Relaxed point defects in Pt3In5 (P4/nmm)

Each is one defect in a periodic cell, named by the atoms that it adds and removes. Nearby atoms may have rearranged, and its site needn't be the most stable one. Unless it was free, the lattice is the bulk crystal's, which may come from another functional.

One Pt vacancy (In50Pt29), relaxed in r2SCAN:
79
Lattice="-4.5324 -9.0648 0 -9.0648 4.5324 0 4.5324 -22.662 -16.2361" pbc="T T T"
Pt -6.894 -27.237 -16.166
Pt -2.159 -27.134 -16.166
Pt -6.751 -22.751 -16.17
Pt 2.225 -22.565 -16.171
Pt -2.27 -22.662 -16.049
In -4.528 -27.191 -14.586
In 0.072 -27.223 -14.556
In -6.824 -24.992 -14.56
In -6.791 -20.392 -14.568
In 2.31 -20.323 -14.564
In -4.596 -18.088 -14.559
In -2.229 -24.943 -14.469
In -4.553 -22.696 -14.474
In 0.025 -22.63 -14.478
In -2.298 -20.372 -14.476
Pt -4.543 -24.958 -12.929
Pt 0.037 -24.939 -12.929
Pt -4.554 -20.381 -12.929
Pt 0.027 -20.361 -12.942
Pt -4.523 -15.858 -12.927
In -4.53 -22.673 -11.32
In -6.796 -20.392 -11.315
In -2.268 -20.394 -11.329
In -9.056 -18.116 -11.327
In -4.533 -18.125 -11.327
In 0 -18.131 -11.32
In -6.791 -15.858 -11.33
In -2.269 -15.862 -11.325
In 2.279 -15.864 -11.327
In -4.524 -13.597 -11.321
Pt -6.798 -18.118 -9.718
Pt -2.27 -18.137 -9.721
Pt -6.798 -13.592 -9.721
Pt -2.257 -13.6 -9.706
Pt 2.274 -13.597 -9.734
In -4.535 -18.131 -8.114
In -6.801 -15.861 -8.113
In -2.261 -15.874 -8.113
In -9.062 -13.598 -8.123
In -4.532 -13.6 -8.121
In 0.009 -13.594 -8.117
In -6.799 -11.325 -8.116
In -2.274 -11.326 -8.116
In 2.261 -11.336 -8.116
In -4.537 -9.062 -8.12
Pt -4.539 -15.874 -6.516
Pt -9.054 -11.338 -6.515
Pt -4.548 -11.33 -6.516
Pt -0.009 -11.323 -6.514
Pt -4.539 -6.797 -6.516
In -4.567 -13.602 -4.93
In -11.334 -11.369 -4.932
In -6.801 -11.332 -4.879
In -2.276 -11.297 -4.926
In -9.032 -9.065 -4.928
In -4.533 -9.065 -4.909
In -0.006 -9.067 -4.879
In -6.806 -6.806 -4.915
In -2.276 -6.793 -4.914
In -4.541 -4.535 -4.908
Pt -11.336 -9.071 -3.395
Pt -6.76 -9.036 -3.279
Pt -2.301 -9.02 -3.275
Pt -6.784 -4.581 -3.284
Pt -2.318 -4.561 -3.279
In -9.094 -9.011 -1.783
In -11.403 -6.825 -1.784
In -6.73 -2.247 -1.786
In -9.045 -0.061 -1.79
In -9.068 -4.54 -1.691
In -2.271 -2.267 -1.702
In -4.563 -9.075 -1.619
In -6.824 -6.769 -1.619
In -2.243 -6.827 -1.618
In -4.51 -4.535 -1.625
Pt -9.249 -6.822 -0.108
Pt -8.884 -2.255 -0.117
Pt -4.53 -2.104 -0.105
Pt -9.069 2.092 -0.115
